Relaxed structures: P3121 Te(10-10) on R-3m Sb2Te2Se(0001)

4 cells of Te(10-10) on 7 of Sb2Te2Se(0001), with [1-21-3] along [10-10]; the film is strained by +3.3% and −2.6% in the plane and +0.6% along its normal. The learned potential PET-MAD placed the film on the substrate, for up to three pairs of terminations. DFT then relaxed up to 6 Å on each side of the interface, with the rest of the substrate held and the rest of the film rigid, and the same atoms of each slab alone.

The interface (Sb42Se21Te114), relaxed in r2SCAN+rVV10:
177
Lattice="0 7.273 0 -14.6968 -3.6365 0 0 0 67.2" pbc="T T F"
Te -12.592 -0.001 7.522
Te -8.393 -0.001 7.522
Te -4.194 -0.001 7.522
Te -14.692 3.635 7.522
Te -10.493 3.635 7.522
Te -6.294 3.635 7.522
Te -2.095 3.635 7.522
Sb -12.594 -2.423 9.245
Sb -14.693 1.213 9.245
Sb -10.494 1.213 9.245
Sb -6.295 1.214 9.245
Sb -2.096 1.214 9.245
Sb -8.395 4.85 9.245
Sb -4.195 4.85 9.245
Se -14.691 -1.21 11.042
Se -10.492 -1.21 11.042
Se -6.293 -1.21 11.042
Se -12.591 2.427 11.042
Se -8.392 2.427 11.042
Se -4.193 2.427 11.042
Se -2.094 6.063 11.042
Sb -12.597 0 12.836
Sb -8.398 0 12.836
Sb -4.199 0 12.836
Sb 0 0 12.836
Sb -10.498 3.636 12.836
Sb -6.299 3.636 12.836
Sb -2.099 3.636 12.836
Te -12.597 -2.424 14.57
Te -10.498 1.212 14.57
Te -6.299 1.212 14.57
Te -2.099 1.212 14.57
Te -8.398 4.849 14.57
Te -4.199 4.849 14.57
Te 0 4.849 14.57
Te -10.498 -1.212 17.679
Te -6.299 -1.212 17.679
Te -12.597 2.424 17.679
Te -8.398 2.424 17.679
Te -4.199 2.424 17.679
Te 0 2.424 17.679
Te -2.099 6.061 17.679
Sb -12.597 0 19.413
Sb -8.398 0 19.413
Sb -4.199 0 19.413
Sb 0 0 19.413
Sb -10.498 3.636 19.413
Sb -6.299 3.636 19.413
Sb -2.099 3.636 19.413
Se -12.597 -2.424 21.195
Se -10.498 1.212 21.195
Se -6.299 1.212 21.195
Se -2.099 1.212 21.195
Se -8.398 4.849 21.195
Se -4.199 4.849 21.195
Se 0 4.849 21.195
Sb -10.498 -1.212 22.976
Sb -6.299 -1.212 22.976
Sb -12.597 2.424 22.976
Sb -8.398 2.424 22.976
Sb -4.199 2.424 22.976
Sb 0 2.424 22.976
Sb -2.099 6.061 22.976
Te -12.597 0 24.711
Te -8.398 0 24.711
Te -4.199 0 24.711
Te 0 0 24.711
Te -10.498 3.636 24.711
Te -6.299 3.636 24.711
Te -2.099 3.636 24.711
Te -12.597 -2.424 27.82
Te -10.498 1.212 27.82
Te -6.299 1.212 27.82
Te -2.099 1.212 27.82
Te -8.398 4.849 27.82
Te -4.199 4.849 27.82
Te 0 4.849 27.82
Sb -10.498 -1.212 29.554
Sb -6.299 -1.212 29.554
Sb -12.597 2.424 29.554
Sb -8.398 2.424 29.554
Sb -4.199 2.424 29.554
Sb 0 2.424 29.554
Sb -2.099 6.061 29.554
Se -12.616 -0.012 31.35
Se -8.398 0.025 31.313
Se -10.507 3.645 31.332
Se -6.284 3.612 31.314
Se -4.192 -0.012 31.369
Se -14.695 3.63 31.367
Se -2.096 3.621 31.368
Sb -10.521 1.227 33.112
Sb -6.286 1.197 33.137
Sb -2.093 1.182 33.146
Sb -8.402 4.881 33.08
Sb -12.598 -2.431 33.169
Sb -14.693 1.191 33.162
Sb -4.212 4.816 33.158
Te -10.441 -1.208 34.835
Te -8.423 2.477 34.789
Te -14.688 -1.231 34.907
Te -6.322 -1.229 34.883
Te -12.588 2.41 34.9
Te -4.206 2.374 34.884
Te -2.131 6.011 34.873
Te -0.87 -0.133 38.11
Te -8.279 1.489 38.106
Te -4.6 4.373 38.056
Te -12.14 -1.178 38.174
Te -8.186 4.142 39
Te -4.479 -0.299 39.078
Te -11.822 1.469 39.077
Te -0.768 2.49 39.124
Te -14.435 1.93 40.125
Te -3.442 2.825 40.08
Te -10.795 4.565 40.099
Te -7.095 0.015 40.17
Te -13.829 -2.496 41.91
Te -10.15 0.223 41.901
Te -6.485 2.948 41.909
Te -2.805 5.687 41.898
Te -13.588 0.144 42.943
Te -2.566 1.053 42.943
Te -9.914 2.871 42.943
Te -6.24 5.599 42.943
Te -8.854 -1.227 43.946
Te -5.18 1.5 43.946
Te -12.528 3.318 43.946
Te -1.506 4.227 43.946
Te -11.953 -1.107 45.76
Te -0.931 -0.197 45.76
Te -8.279 1.621 45.76
Te -4.605 4.348 45.76
Te -4.403 -0.311 46.836
Te -11.751 1.508 46.836
Te -0.729 2.417 46.836
Te -8.077 4.235 46.836
Te -10.691 -2.591 47.839
Te -7.017 0.137 47.839
Te -14.366 1.955 47.839
Te -3.343 2.864 47.839
Te -13.79 -2.47 49.653
Te -10.116 0.257 49.653
Te -6.442 2.985 49.653
Te -2.768 5.712 49.653
Te -13.588 0.144 50.728
Te -2.566 1.053 50.728
Te -9.914 2.871 50.728
Te -6.24 5.599 50.728
Te -8.854 -1.227 51.731
Te -5.18 1.5 51.731
Te -12.528 3.318 51.731
Te -1.506 4.227 51.731
Te -11.953 -1.107 53.545
Te -0.931 -0.197 53.545
Te -8.279 1.621 53.545
Te -4.605 4.348 53.545
Te -4.403 -0.311 54.62
Te -11.751 1.508 54.62
Te -0.729 2.417 54.62
Te -8.077 4.235 54.62
Te -10.667 -2.542 55.625
Te -6.993 0.185 55.625
Te -14.342 2.003 55.625
Te -3.319 2.913 55.625
Te -13.689 -2.284 57.514
Te -10.015 0.444 57.514
Te -6.34 3.171 57.514
Te -2.666 5.899 57.514
Te -6.118 -1.489 58.628
Te -13.467 0.33 58.628
Te -2.444 1.239 58.628
Te -9.793 3.057 58.628
Te -8.653 -0.919 59.569
Te -4.979 1.808 59.569
Te -12.328 3.627 59.569
Te -1.305 4.536 59.569

The strained slab of P3121 Te(10-10) alone (Te72), relaxed in r2SCAN+rVV10:
72
Lattice="0 7.273 0 -14.6968 -3.6365 0 0 0 35.84" pbc="T T F"
Te -11.959 -1.115 7.226
Te -0.936 -0.206 7.226
Te -8.284 1.612 7.226
Te -4.61 4.34 7.226
Te -4.449 -0.318 8.19
Te -11.797 1.5 8.191
Te -0.775 2.41 8.191
Te -8.123 4.228 8.19
Te -10.746 -2.627 9.233
Te -7.071 0.1 9.233
Te -14.42 1.918 9.234
Te -3.397 2.828 9.233
Te -13.777 -2.429 11.059
Te -10.103 0.298 11.059
Te -6.428 3.025 11.059
Te -2.754 5.753 11.059
Te -13.537 0.218 12.094
Te -2.514 1.127 12.094
Te -9.862 2.945 12.094
Te -6.188 5.673 12.094
Te -8.803 -1.153 13.097
Te -5.128 1.574 13.097
Te -12.477 3.392 13.097
Te -1.454 4.301 13.097
Te -11.901 -1.033 14.911
Te -0.879 -0.123 14.911
Te -8.227 1.695 14.911
Te -4.553 4.422 14.911
Te -4.351 -0.237 15.986
Te -11.7 1.582 15.986
Te -0.677 2.491 15.986
Te -8.025 4.309 15.986
Te -10.64 -2.517 16.989
Te -6.966 0.21 16.989
Te -14.314 2.029 16.989
Te -3.291 2.938 16.989
Te -13.739 -2.396 18.803
Te -10.064 0.331 18.803
Te -6.39 3.058 18.803
Te -2.716 5.786 18.803
Te -13.537 0.218 19.879
Te -2.514 1.127 19.879
Te -9.862 2.945 19.879
Te -6.188 5.673 19.879
Te -8.803 -1.153 20.881
Te -5.128 1.574 20.881
Te -12.477 3.392 20.881
Te -1.454 4.301 20.881
Te -11.901 -1.033 22.696
Te -0.879 -0.123 22.696
Te -8.227 1.695 22.696
Te -4.553 4.422 22.696
Te -4.351 -0.237 23.771
Te -11.7 1.582 23.771
Te -0.677 2.491 23.771
Te -8.025 4.309 23.771
Te -10.616 -2.468 24.776
Te -6.941 0.259 24.776
Te -14.29 2.077 24.776
Te -3.267 2.986 24.776
Te -13.637 -2.21 26.664
Te -9.963 0.518 26.664
Te -6.289 3.245 26.664
Te -2.615 5.972 26.664
Te -6.067 -1.415 27.779
Te -13.415 0.404 27.779
Te -2.392 1.313 27.779
Te -9.741 3.131 27.779
Te -8.602 -0.845 28.72
Te -4.927 1.882 28.72
Te -12.276 3.701 28.72
Te -1.253 4.61 28.72
